Relaxed structures from a DFT study of one CO2 molecule in amorphous SiOCN with 11% H (modelled as Si40O40N18C10H14)

They can include metastable forms, forms that only their symmetry keeps from distorting, and reference structures, such as a clean host or a free molecule. Many lattices were held, and may come from another functional. Learned potentials proposed many of the starting structures, and made any amorphous part.

A cell of the film with one added CO2 (11 C, 14 H, 18 N, 42 O and 40 Si atoms), relaxed in r2SCAN+rVV10:
125
Lattice="11.2097 -0.1051 0.1623 -0.1026 11.5566 -0.0833 0.1609 -0.0828 11.475" pbc="T T T"
H 6.291 1.765 0.219
Si 4.452 4.262 0.182
Si 5.145 6.973 0.202
C 6.175 0.683 0.395
O 0.017 1.182 0.386
C 1.178 6.124 0.422
O 10.298 8.977 0.475
Si 3.483 9.211 0.504
Si 0.548 9.794 0.474
Si 8.214 7.136 0.641
N 1.863 8.713 0.71
C 6.688 6.086 0.77
Si 7.938 0.26 0.985
Si 4.374 0.509 0.985
H 0.449 3.568 1.105
O 4.484 8.098 1.15
O 8.828 1.61 1.34
O 3.916 10.542 1.348
O 1.314 6.081 1.582
H 1.741 8.327 1.65
Si 10.413 1.601 1.824
N 4.851 4.178 1.927
N 0.08 3.151 1.954
O 0.496 10.363 2.028
O 8.866 7.113 2.094
O 4.075 1.62 2.199
O 7.79 10.863 2.231
Si 6.153 5.278 2.324
N 7.622 4.561 2.876
Si 4.489 2.952 3.138
Si 8.762 5.863 3.115
N 10.472 0.656 3.241
O 10.164 5.145 3.222
Si 11.196 3.954 3.527
O 5.799 6.4 3.481
Si 10.871 10.632 3.526
O 6.885 8.829 3.593
Si 7.904 10.088 3.648
O 5.938 2.728 3.88
H 0.732 7.808 3.865
N 9.549 9.546 3.916
O 8.376 1.986 3.974
Si 7.441 3.305 4.04
O 1.15 4.945 4.036
Si 6.693 7.431 4.397
Si 9.836 1.553 4.525
H 2.374 2.918 4.58
C 8.436 6.787 4.616
O 10.73 2.894 4.677
C 3.41 3.228 4.775
O 0.564 10.86 4.77
C 0.28 7.629 4.852
Si 9.688 8.142 4.973
O 7.417 10.959 4.96
H 3.83 2.375 5.342
Si 0.611 5.844 5.327
N 7.893 3.978 5.542
H 0.807 8.307 5.541
Si 8.709 5.479 5.824
O 5.899 7.733 5.773
N 9.785 0.559 5.909
O 4.12 5.9 6.041
Si 3.189 4.565 6.225
N 10.367 5.177 6.233
Si 8.196 0.124 6.342
Si 11.18 11.4 6.329
O 1.755 5.381 6.387
O 9.183 8.587 6.474
O 7.396 1.508 6.685
Si 4.861 7.109 6.846
O 0.822 1.247 6.862
Si 7.782 3.068 6.988
O 7.944 6.053 7.102
O 0.03 10.399 7.361
O 4.146 8.37 7.579
O 8.246 10.739 7.569
H 3.295 11.283 7.627
O 3.357 3.773 7.684
H 1.586 7.661 7.733
Si 10.51 4.413 7.764
N 9.209 3.303 7.938
Si 8.631 9.175 7.875
O 0.572 3.595 8.028
N 6.583 3.809 7.974
O 5.51 6.282 8.06
Si 6.894 5.487 8.174
Si 0.631 1.995 8.313
O 7.193 8.652 8.479
N 3.193 10.813 8.518
C 1.644 8.285 8.63
O 10.538 5.655 8.837
Si 3.286 9.126 8.757
Si 0.292 9.514 8.761
O 4.807 2.019 9.022
Si 3.356 2.822 9.038
N 2.094 1.643 9.099
C 9.807 8.635 9.234
Si 6.19 2.802 9.304
N 10.443 1.475 9.501
O 7.539 1.852 9.47
Si 9.042 2.544 9.504
H 1.502 7.608 9.479
C 7.759 6.118 9.612
Si 9.545 6.664 9.606
Si 7.047 7.794 9.842
Si 2.514 0.14 9.871
C 0.784 10.694 10.235
O 5.521 7.646 10.266
O 3.707 9.283 10.359
Si 10.701 0.275 10.734
N 6.035 3.818 10.683
O 1.184 5.98 10.742
C 3.164 3.453 10.806
N 8.837 3.711 10.792
H 2.407 4.237 10.803
H 6.304 0.177 10.851
Si 7.444 4.809 10.902
Si 9.282 9.355 10.89
H 9.694 4.184 11.082
N 9.082 11.052 11.113
O 3.464 0.56 11.177
H 2.726 2.579 11.285
O 9.679 6.447 11.251
N 7.871 8.467 11.268
O 4.195 5.752 11.456

A cell of the film with one added CO2 (11 C, 14 H, 18 N, 42 O and 40 Si atoms), relaxed in r2SCAN+rVV10:
125
Lattice="11.2097 -0.1051 0.1623 -0.1026 11.5566 -0.0833 0.1609 -0.0828 11.475" pbc="T T T"
Si 4.462 4.369 0.126
C 6.109 0.553 0.193
Si 5.165 7.084 0.186
O 10.277 9.057 0.415
Si 0.53 9.848 0.442
Si 3.434 9.266 0.504
O 11.05 1.235 0.551
Si 8.245 7.235 0.594
N 1.819 8.726 0.624
C 6.716 6.193 0.733
Si 7.828 0.23 0.861
Si 4.385 0.534 0.916
O 4.49 8.2 1.139
H 10.794 3.81 1.231
O 8.564 1.643 1.26
O 3.8 10.623 1.339
H 1.637 8.136 1.438
Si 10.114 1.691 1.783
O 2.223 3.348 1.907
N 4.913 4.269 1.867
O 0.447 10.412 1.986
O 4.338 1.667 2.139
N 10.728 3.251 2.078
O 8.884 7.249 2.054
O 7.712 10.879 2.139
C 1.981 2.255 2.261
Si 6.183 5.383 2.28
O 1.77 1.191 2.675
N 7.669 4.696 2.837
Si 4.582 3.052 3.078
Si 8.747 6.032 3.103
N 10.321 0.715 3.17
O 10.179 5.4 3.345
Si 11.065 4.065 3.511
O 5.799 6.484 3.454
Si 10.814 10.722 3.461
O 6.826 8.933 3.571
Si 7.861 10.179 3.592
H 0.739 7.975 3.827
O 5.99 2.883 3.881
O 1.131 4.998 3.918
N 9.504 9.637 3.864
O 8.397 2.131 3.95
Si 7.484 3.457 4.013
Si 6.654 7.541 4.382
Si 9.831 1.631 4.501
H 2.442 2.976 4.575
C 8.395 6.927 4.603
O 10.784 2.941 4.664
C 3.479 3.31 4.716
O 0.518 10.965 4.7
C 0.274 7.733 4.794
Si 9.672 8.255 4.93
O 7.403 11.087 4.894
Si 0.614 5.931 5.219
H 3.934 2.495 5.31
N 7.921 4.113 5.516
H 0.786 8.377 5.525
Si 8.723 5.614 5.797
O 5.863 7.856 5.755
N 9.777 0.648 5.89
O 4.136 6 6.007
Si 3.215 4.655 6.136
N 10.385 5.296 6.192
Si 8.179 0.224 6.295
O 1.772 5.456 6.259
Si 11.279 -0.075 6.369
O 9.198 8.711 6.435
O 7.403 1.624 6.635
O 0.829 1.326 6.812
Si 4.847 7.209 6.833
Si 7.798 3.181 6.945
O 7.966 6.178 7.083
O 0.068 10.477 7.318
O 8.209 10.833 7.521
O 3.362 3.852 7.583
O 4.112 8.448 7.583
H 3.272 11.347 7.616
Si 10.533 4.517 7.716
H 1.569 7.684 7.835
Si 8.62 9.275 7.831
N 9.223 3.416 7.896
N 6.592 3.915 7.926
O 0.588 3.683 7.961
O 5.521 6.382 8.034
Si 6.906 5.589 8.138
Si 0.637 2.082 8.259
O 7.188 8.739 8.438
N 3.173 10.892 8.517
C 1.634 8.354 8.699
Si 0.294 9.616 8.74
O 10.578 5.738 8.823
Si 3.278 9.206 8.78
N 2.102 1.742 9.047
O 4.812 2.127 8.969
Si 3.361 2.935 8.953
C 9.808 8.726 9.175
Si 6.197 2.906 9.254
N 10.446 1.564 9.444
O 7.549 1.957 9.424
Si 9.053 2.644 9.454
C 7.774 6.208 9.578
Si 9.561 6.758 9.559
H 1.477 7.737 9.597
Si 7.049 7.879 9.801
Si 2.5 0.252 9.851
O 5.525 7.744 10.239
C 0.771 10.813 10.231
O 3.723 9.395 10.368
N 6.052 3.909 10.642
H 6.195 -0.06 10.704
Si 10.672 0.379 10.703
C 3.161 3.648 10.672
N 8.864 3.815 10.745
H 2.463 4.493 10.695
Si 9.28 9.435 10.821
H 9.71 4.36 10.916
Si 7.457 4.901 10.868
N 9.055 11.121 11.028
H 2.645 2.816 11.137
O 3.421 0.702 11.172
O 9.711 6.539 11.203
N 7.877 8.553 11.216
H 6.398 1.525 11.384
O 4.22 5.863 11.452

A cell of the film with one added CO2 (11 C, 14 H, 18 N, 42 O and 40 Si atoms), relaxed in r2SCAN+rVV10:
125
Lattice="11.5978 0.2171 0.1081 0.2184 11.4868 0.0479 0.108 0.0469 11.7764" pbc="T T T"
O 9.178 3.059 0.117
Si 2.889 4.258 0.177
Si 7.202 6.721 0.238
Si 4.708 10.045 0.155
N 6.415 10.64 0.156
O 1.509 5.114 0.386
Si 4.402 6.962 0.366
O 4.784 1.925 0.68
N 8.324 5.534 0.761
O 11.508 2.36 0.925
Si 6.095 2.789 1.07
O 5.863 6.911 1.164
O 3.057 7.165 1.202
O 7.152 1.568 1.376
Si 0.532 5.566 1.623
O 4.072 9.749 1.626
Si 7.116 11.444 1.587
O 3.202 3.73 1.682
O 11.728 7.372 1.755
N 10.839 4.678 2.018
O 8.612 10.892 2.058
Si 9.168 5.106 2.18
O 5.798 3.838 2.3
Si 11.365 3.067 2.428
O 8.384 3.796 2.771
Si 2.78 6.876 2.767
O 10.827 9.454 2.845
O 6.125 11.247 2.872
Si 0.367 8.101 2.998
O 8.157 8.602 3.047
O 1.227 2.793 3.055
Si 2.418 3.921 3.083
C 1.601 5.517 3.095
Si 9.246 9.832 3.112
O 9.238 6.319 3.247
N 2.102 8.433 3.215
Si 3.518 9.521 3.167
O 4.618 1.953 3.328
O 4.249 6.434 3.275
H 2.477 0.386 3.406
O 10.351 2.438 3.542
H 5.861 9.221 3.547
Si 5.071 3.453 3.718
Si 4.841 0.466 3.862
Si 8.221 7.29 4.028
C 3.375 11.169 3.952
Si 8.88 2.972 4.096
C 5.018 8.848 4.136
N 3.581 4.065 4.332
N 6.834 6.358 4.436
Si 5.235 7.062 4.409
H 7.983 0.647 4.467
O 11.635 7.438 4.496
Si 0.774 5.767 4.694
O 9.367 10.333 4.676
C 8.12 1.569 5.029
N 6.139 3.583 5.046
H 3.054 11.063 4.995
H 5.071 9.367 5.103
O 5.518 0.736 5.329
N 8.741 4.248 5.293
O 11.38 4.796 5.324
O 8.827 7.923 5.382
Si 7.165 4.945 5.513
Si 3.489 5.09 5.746
H 8.919 1.341 5.752
Si 6.479 1.999 5.794
O 1.972 5.71 5.822
N 4.523 6.481 5.861
Si 9.376 9.337 5.972
Si 10.063 4.616 6.269
H 11.788 8.708 6.399
O 9.731 6.061 6.855
O 6.482 8.122 6.917
O 3.981 4.183 7.01
C 10.869 8.836 6.972
O 8.311 9.927 7.078
Si 5.525 6.822 7.2
N 6.096 2.337 7.439
O 10.146 3.459 7.44
C 6.695 5.36 7.353
Si 5.466 3.957 7.697
Si 10.298 7.248 7.816
H 11.051 9.568 7.772
Si 7.529 8.81 7.98
O 4.725 7.308 8.555
N 11.435 6.336 8.759
H 0.753 6.52 8.841
C 8.737 7.627 8.764
Si 6.642 1.647 8.934
Si 9.491 3.209 8.936
Si 7.801 5.967 8.902
O 8.066 2.447 9.073
H 11.554 2.156 9.318
O 5.115 4.138 9.261
O 7.363 11.636 9.251
N 6.587 9.254 9.367
C 9.029 4.832 9.723
H 9.765 10.619 9.746
N 10.7 2.311 9.849
Si 5.588 7.926 9.827
O 5.344 1.696 9.91
H 2.739 3.101 9.958
Si 10.607 5.75 10.156
C 6.591 6.375 10.315
O 1.704 7.737 10.381
Si 7.375 10.451 10.381
Si 9.204 8.24 10.521
C 9.242 10.087 10.545
Si 5.599 4.863 10.612
N 3.006 2.885 10.919
O 11.336 4.581 11.024
O 10.364 7.16 11
Si 4.196 1.586 11.057
C 1.558 8.631 11.117
N 4.675 8.471 11.166
H 2.91 11.253 11.221
N 3.918 11.406 11.197
Si 10.841 3.047 11.401
Si 8.304 4.292 11.377
N 6.666 3.779 11.473
N 4.226 5.423 11.459
H 9.618 10.443 11.512
O 8.103 8.152 11.759
O 1.413 9.555 11.819

A cell of the film with one added CO2 (11 C, 14 H, 18 N, 42 O and 40 Si atoms), relaxed in r2SCAN+rVV10:
125
Lattice="11.5978 0.2171 0.1081 0.2184 11.4868 0.0479 0.108 0.0469 11.7764" pbc="T T T"
O 9.177 3.054 0.116
Si 4.702 10.038 0.145
Si 2.885 4.266 0.171
Si 7.199 6.718 0.24
N 6.409 10.636 0.158
O 1.508 5.13 0.378
Si 4.394 6.965 0.36
O 4.779 1.919 0.671
N 8.318 5.528 0.764
O 11.505 2.355 0.929
Si 6.091 2.783 1.063
O 5.856 6.908 1.159
O 3.057 7.165 1.203
O 7.148 1.563 1.371
Si 0.532 5.577 1.62
O 4.055 9.763 1.617
Si 7.113 11.439 1.587
O 3.206 3.744 1.676
O 11.716 7.377 1.768
N 10.842 4.681 2.015
O 8.61 10.892 2.063
Si 9.171 5.105 2.18
O 5.801 3.833 2.294
Si 11.37 3.072 2.429
O 8.389 3.795 2.778
Si 2.781 6.879 2.764
O 10.832 9.464 2.853
O 6.122 11.247 2.872
O 1.235 2.796 3.048
Si 0.367 8.102 3.006
Si 2.423 3.928 3.079
C 1.603 5.521 3.093
O 8.161 8.603 3.054
Si 9.248 9.834 3.118
O 9.24 6.319 3.247
N 2.102 8.438 3.214
Si 3.518 9.523 3.164
O 4.615 1.955 3.323
O 4.249 6.438 3.28
H 2.471 0.388 3.425
O 10.36 2.445 3.549
H 5.865 9.226 3.549
Si 5.075 3.454 3.714
Si 4.841 0.469 3.86
Si 8.227 7.289 4.032
C 3.376 11.17 3.957
Si 8.889 2.978 4.104
C 5.02 8.852 4.134
N 3.587 4.067 4.329
N 6.838 6.361 4.438
Si 5.238 7.066 4.41
H 7.999 0.651 4.478
O 11.64 7.441 4.506
Si 0.779 5.768 4.694
O 9.367 10.334 4.683
C 8.131 1.574 5.038
N 6.146 3.584 5.043
H 3.062 11.045 5.001
H 5.066 9.371 5.102
O 5.521 0.746 5.324
N 8.748 4.257 5.299
O 11.387 4.794 5.32
O 8.839 7.918 5.387
Si 7.169 4.948 5.515
Si 3.495 5.093 5.743
H 8.927 1.351 5.766
Si 6.486 2.003 5.792
O 1.978 5.711 5.821
N 4.529 6.483 5.863
Si 9.383 9.335 5.977
Si 10.074 4.619 6.273
H 11.797 8.714 6.402
O 9.766 6.063 6.871
O 6.496 8.118 6.922
O 3.987 4.183 7.005
C 10.879 8.844 6.977
O 8.32 9.925 7.084
Si 5.532 6.823 7.201
N 6.089 2.33 7.439
O 10.157 3.459 7.441
C 6.7 5.358 7.354
Si 5.467 3.956 7.697
O 4.234 10.773 7.692
Si 10.317 7.258 7.831
H 11.059 9.582 7.772
C 3.353 0.19 7.963
Si 7.539 8.808 7.987
O 2.664 1.088 8.271
O 4.73 7.307 8.554
N 11.456 6.362 8.791
C 8.75 7.627 8.773
Si 6.647 1.648 8.935
Si 9.5 3.207 8.936
Si 7.811 5.967 8.904
H 0.788 6.52 8.856
O 8.069 2.451 9.063
H 11.559 2.142 9.322
O 5.117 4.134 9.259
O 7.37 11.638 9.262
N 6.6 9.25 9.374
C 9.039 4.83 9.724
Si 5.595 7.926 9.826
H 9.77 10.615 9.761
O 5.335 1.688 9.899
N 10.704 2.304 9.85
H 2.685 3.068 9.968
Si 10.613 5.75 10.172
C 6.597 6.373 10.313
Si 7.38 10.448 10.388
Si 9.211 8.237 10.537
Si 5.599 4.864 10.608
C 9.243 10.085 10.559
N 2.996 2.886 10.924
Si 4.184 1.591 11.049
O 11.341 4.572 11.027
O 10.359 7.149 11.023
H 2.912 11.232 11.139
N 4.674 8.469 11.158
N 3.918 11.398 11.168
Si 10.841 3.04 11.403
Si 8.304 4.289 11.377
N 4.222 5.427 11.446
N 6.664 3.774 11.467
H 9.617 10.443 11.527
O 8.102 8.149 11.768

A cell of the film with one added CO2 (11 C, 14 H, 18 N, 42 O and 40 Si atoms), relaxed in r2SCAN+rVV10:
125
Lattice="11.5978 0.2171 0.1081 0.2184 11.4868 0.0479 0.108 0.0469 11.7764" pbc="T T T"
O 9.175 3.053 0.121
Si 4.701 10.037 0.15
Si 2.886 4.262 0.173
Si 7.199 6.716 0.245
N 6.408 10.637 0.161
O 1.509 5.125 0.381
Si 4.392 6.963 0.364
O 4.779 1.912 0.679
N 8.319 5.527 0.768
O 11.505 2.355 0.934
Si 6.09 2.781 1.068
O 5.855 6.903 1.162
O 3.056 7.162 1.206
O 7.149 1.563 1.375
Si 0.533 5.575 1.624
O 4.055 9.757 1.62
Si 7.113 11.439 1.592
O 3.203 3.734 1.677
O 11.717 7.375 1.773
N 10.843 4.68 2.019
O 8.611 10.89 2.064
Si 9.172 5.104 2.184
O 5.799 3.833 2.297
Si 11.371 3.071 2.434
O 8.39 3.795 2.782
Si 2.781 6.879 2.768
O 10.833 9.463 2.857
O 6.125 11.245 2.877
Si 0.368 8.101 3.009
O 1.235 2.795 3.055
Si 2.424 3.925 3.082
C 1.604 5.519 3.096
O 8.163 8.602 3.057
Si 9.249 9.833 3.119
N 2.103 8.437 3.218
Si 3.519 9.524 3.17
O 4.624 1.953 3.331
O 9.241 6.318 3.251
O 4.248 6.436 3.284
H 2.48 0.39 3.412
H 5.866 9.214 3.531
O 10.361 2.444 3.554
Si 5.077 3.453 3.719
Si 4.842 0.465 3.868
Si 8.227 7.288 4.035
C 3.377 11.172 3.956
Si 8.89 2.978 4.108
C 5.025 8.85 4.129
N 3.588 4.066 4.331
N 6.838 6.36 4.441
Si 5.238 7.067 4.411
H 7.996 0.655 4.471
O 11.641 7.44 4.51
Si 0.781 5.768 4.698
O 9.365 10.331 4.685
C 8.131 1.573 5.038
N 6.149 3.584 5.047
H 3.057 11.058 4.999
H 5.082 9.376 5.093
O 5.526 0.738 5.331
N 8.752 4.258 5.304
O 11.391 4.793 5.329
O 8.838 7.914 5.392
Si 7.172 4.947 5.516
Si 3.498 5.093 5.744
H 8.927 1.342 5.764
Si 6.486 2 5.796
O 1.982 5.717 5.824
N 4.531 6.484 5.867
Si 9.38 9.333 5.978
Si 10.077 4.617 6.28
H 11.788 8.712 6.392
O 9.771 6.058 6.886
O 6.495 8.122 6.923
O 3.989 4.183 7.007
C 10.877 8.843 6.979
O 3.08 9.413 7.023
O 8.319 9.926 7.087
Si 5.541 6.822 7.199
N 6.103 2.338 7.441
O 10.158 3.455 7.447
C 6.705 5.36 7.356
Si 5.472 3.958 7.697
Si 10.318 7.259 7.84
H 11.059 9.583 7.77
Si 7.539 8.81 7.99
C 2.55 8.966 7.964
O 4.735 7.308 8.556
N 11.461 6.368 8.801
C 8.747 7.63 8.777
Si 6.645 1.647 8.937
Si 9.498 3.205 8.941
Si 7.813 5.967 8.907
H 0.741 6.611 8.936
O 1.99 8.547 8.902
O 8.071 2.444 9.076
H 11.561 2.161 9.328
O 5.116 4.14 9.258
O 7.362 11.635 9.258
N 6.591 9.253 9.372
C 9.037 4.829 9.727
Si 5.603 7.921 9.835
H 9.767 10.614 9.761
O 5.343 1.702 9.907
N 10.703 2.306 9.857
H 2.745 3.106 9.952
Si 10.61 5.75 10.175
C 6.599 6.37 10.316
Si 7.375 10.451 10.389
Si 9.21 8.239 10.542
Si 5.599 4.862 10.611
C 9.238 10.087 10.56
N 3.004 2.885 10.915
O 11.336 4.574 11.034
O 10.356 7.15 11.027
Si 4.192 1.584 11.052
H 2.918 11.22 11.108
N 4.678 8.466 11.162
N 3.92 11.396 11.172
Si 10.84 3.042 11.41
Si 8.302 4.288 11.381
N 4.222 5.425 11.448
N 6.663 3.774 11.472
H 9.611 10.447 11.527
O 8.098 8.149 11.771

A cell of the film with one added CO2 (11 C, 14 H, 18 N, 42 O and 40 Si atoms), relaxed in r2SCAN+rVV10:
125
Lattice="11.5978 0.2171 0.1081 0.2184 11.4868 0.0479 0.108 0.0469 11.7764" pbc="T T T"
O 9.168 3.061 0.123
Si 4.698 10.042 0.143
Si 2.886 4.268 0.175
Si 7.195 6.721 0.24
N 6.407 10.637 0.16
O 1.506 5.128 0.38
Si 4.39 6.97 0.36
O 4.779 1.912 0.674
N 8.313 5.531 0.766
O 11.494 2.352 0.932
Si 6.09 2.78 1.058
O 5.853 6.913 1.159
O 3.051 7.167 1.201
O 7.15 1.563 1.366
Si 0.53 5.578 1.622
O 4.057 9.761 1.616
Si 7.111 11.44 1.589
O 3.217 3.755 1.68
O 11.714 7.378 1.77
N 10.84 4.682 2.014
O 8.609 10.893 2.065
Si 9.169 5.106 2.181
O 5.808 3.828 2.292
Si 11.369 3.073 2.429
O 8.39 3.797 2.782
Si 2.779 6.882 2.763
O 10.833 9.466 2.855
O 6.123 11.253 2.876
O 1.238 2.801 3.035
Si 0.367 8.104 3.006
Si 2.425 3.931 3.078
C 1.601 5.523 3.094
O 8.164 8.603 3.056
Si 9.249 9.836 3.119
N 2.102 8.44 3.215
Si 3.519 9.524 3.162
O 4.611 1.958 3.33
O 9.241 6.318 3.25
O 4.249 6.445 3.276
H 2.465 0.387 3.447
H 5.866 9.214 3.524
O 10.363 2.448 3.556
Si 5.077 3.457 3.71
Si 4.837 0.47 3.864
Si 8.228 7.289 4.033
C 3.377 11.165 3.962
Si 8.89 2.977 4.106
C 5.027 8.852 4.125
N 3.595 4.083 4.319
N 6.838 6.36 4.438
Si 5.239 7.067 4.407
H 7.985 0.654 4.465
O 11.64 7.443 4.508
Si 0.778 5.769 4.694
O 9.367 10.333 4.685
C 8.125 1.572 5.033
N 6.146 3.586 5.042
H 3.074 11.032 5.007
H 5.094 9.382 5.086
O 5.515 0.743 5.332
N 8.748 4.252 5.308
O 11.386 4.796 5.324
O 8.838 7.916 5.391
Si 7.168 4.948 5.515
Si 3.497 5.097 5.735
H 8.919 1.336 5.759
Si 6.481 2.004 5.793
O 1.977 5.706 5.823
O 1.849 2.019 5.932
N 4.528 6.486 5.862
Si 9.382 9.334 5.978
Si 10.075 4.616 6.277
H 11.796 8.713 6.405
O 9.762 6.058 6.88
O 6.492 8.124 6.92
O 3.977 4.175 6.998
C 10.878 8.842 6.98
C 1.939 1.907 7.088
O 8.319 9.926 7.085
Si 5.532 6.826 7.2
N 6.089 2.339 7.437
O 10.176 3.454 7.446
C 6.697 5.361 7.352
Si 5.465 3.96 7.695
Si 10.314 7.257 7.833
H 11.057 9.578 7.776
Si 7.537 8.81 7.988
O 2.007 1.77 8.25
O 4.727 7.31 8.552
N 11.456 6.36 8.792
C 8.746 7.629 8.773
Si 6.639 1.653 8.935
Si 9.499 3.204 8.938
Si 7.807 5.968 8.904
H 0.775 6.542 8.876
O 8.068 2.449 9.055
H 11.557 2.135 9.35
O 5.104 4.15 9.252
O 7.356 11.642 9.261
N 6.59 9.255 9.369
C 9.035 4.83 9.722
Si 5.591 7.927 9.826
H 9.762 10.617 9.755
O 5.338 1.716 9.905
N 10.692 2.299 9.861
H 2.655 3.061 9.99
Si 10.61 5.749 10.173
C 6.594 6.375 10.313
Si 7.371 10.453 10.387
Si 9.207 8.24 10.537
Si 5.593 4.868 10.606
C 9.236 10.089 10.555
N 2.996 2.888 10.935
Si 4.184 1.59 11.047
O 11.336 4.57 11.027
O 10.357 7.151 11.02
H 2.934 11.208 11.02
N 4.67 8.471 11.156
N 3.924 11.4 11.164
Si 10.831 3.04 11.409
Si 8.297 4.294 11.377
N 4.219 5.433 11.446
N 6.659 3.777 11.463
H 9.61 10.449 11.521
O 8.099 8.151 11.768

A cell of the film with one added CO2 (11 C, 14 H, 18 N, 42 O and 40 Si atoms), relaxed in r2SCAN+rVV10:
125
Lattice="11.5978 0.2171 0.1081 0.2184 11.4868 0.0479 0.108 0.0469 11.7764" pbc="T T T"
O 9.162 3.071 0.178
Si 2.877 4.265 0.227
Si 4.691 10.045 0.199
N 6.4 10.635 0.227
Si 7.185 6.73 0.296
O 1.501 5.129 0.435
Si 4.378 6.973 0.416
O 4.769 1.886 0.728
C 0.942 11.059 0.686
N 8.302 5.539 0.821
O 11.492 2.374 0.977
Si 6.074 2.771 1.115
O 5.841 6.921 1.213
O 3.044 7.178 1.262
O 7.141 1.561 1.425
O 3.192 3.726 1.727
Si 0.525 5.581 1.677
O 4.034 9.793 1.67
Si 7.109 11.437 1.651
O 11.718 7.382 1.825
O 1.215 11.132 1.817
N 10.831 4.689 2.071
O 8.614 10.895 2.115
Si 9.159 5.115 2.236
O 5.781 3.818 2.347
Si 11.359 3.081 2.487
O 8.377 3.806 2.834
Si 2.774 6.88 2.823
O 10.813 9.448 2.913
O 6.134 11.242 2.946
O 1.222 2.798 3.105
Si 2.414 3.924 3.132
C 1.597 5.518 3.148
Si 0.362 8.101 3.069
O 8.146 8.607 3.11
Si 3.51 9.531 3.22
Si 9.236 9.834 3.176
O 9.235 6.329 3.302
O 4.24 6.419 3.328
N 2.099 8.435 3.281
O 4.612 1.937 3.395
H 5.859 9.151 3.487
H 2.464 0.375 3.636
O 10.347 2.449 3.598
Si 5.065 3.44 3.773
Si 4.853 0.454 3.943
Si 8.217 7.294 4.088
C 5.037 8.833 4.135
C 3.402 11.143 4.086
Si 8.88 2.987 4.158
N 3.578 4.059 4.383
H 8.006 0.659 4.544
N 6.832 6.358 4.488
Si 5.231 7.056 4.45
O 11.633 7.438 4.566
O 9.353 10.34 4.738
Si 0.773 5.765 4.75
C 8.136 1.585 5.1
N 6.142 3.586 5.095
H 5.164 9.387 5.076
H 3.158 10.96 5.14
O 5.544 0.74 5.399
N 8.742 4.267 5.353
O 11.379 4.793 5.378
O 8.823 7.925 5.444
Si 7.161 4.953 5.567
H 8.938 1.37 5.824
Si 3.489 5.093 5.792
Si 6.492 2.011 5.855
O 1.972 5.708 5.876
N 4.519 6.488 5.909
Si 9.368 9.344 6.033
Si 10.065 4.627 6.328
H 11.78 8.723 6.455
O 9.758 6.072 6.927
O 6.477 8.134 6.972
C 10.864 8.854 7.032
O 3.981 4.186 7.055
O 8.304 9.936 7.14
Si 5.52 6.833 7.249
C 6.692 5.372 7.405
N 6.099 2.355 7.494
O 10.145 3.469 7.498
Si 5.462 3.971 7.75
H 11.047 9.593 7.826
Si 10.301 7.271 7.885
Si 7.522 8.819 8.041
O 4.717 7.314 8.604
N 11.441 6.378 8.849
C 8.732 7.639 8.826
H 0.762 6.555 8.931
Si 6.638 1.663 8.988
Si 9.488 3.221 8.991
Si 7.795 5.979 8.958
O 8.066 2.452 9.127
O 5.096 4.166 9.307
O 7.335 11.647 9.318
H 11.533 2.112 9.391
N 6.575 9.261 9.425
C 9.021 4.842 9.781
H 9.753 10.635 9.822
N 10.686 2.327 9.911
Si 5.577 7.932 9.88
O 5.335 1.746 9.951
H 2.749 3.122 10
Si 10.592 5.769 10.228
C 6.581 6.382 10.37
Si 7.356 10.459 10.445
Si 9.193 8.254 10.59
C 9.218 10.101 10.611
Si 5.584 4.873 10.665
H 3.064 11.135 10.728
N 2.998 2.893 10.964
Si 4.186 1.59 11.091
O 11.321 4.597 11.09
O 10.342 7.169 11.078
N 4.654 8.476 11.211
N 3.937 11.395 11.18
O 0.779 11.006 11.328
Si 8.283 4.3 11.435
Si 10.823 3.065 11.456
N 6.644 3.778 11.526
N 4.208 5.433 11.507
H 9.586 10.454 11.582
O 8.085 8.162 11.822
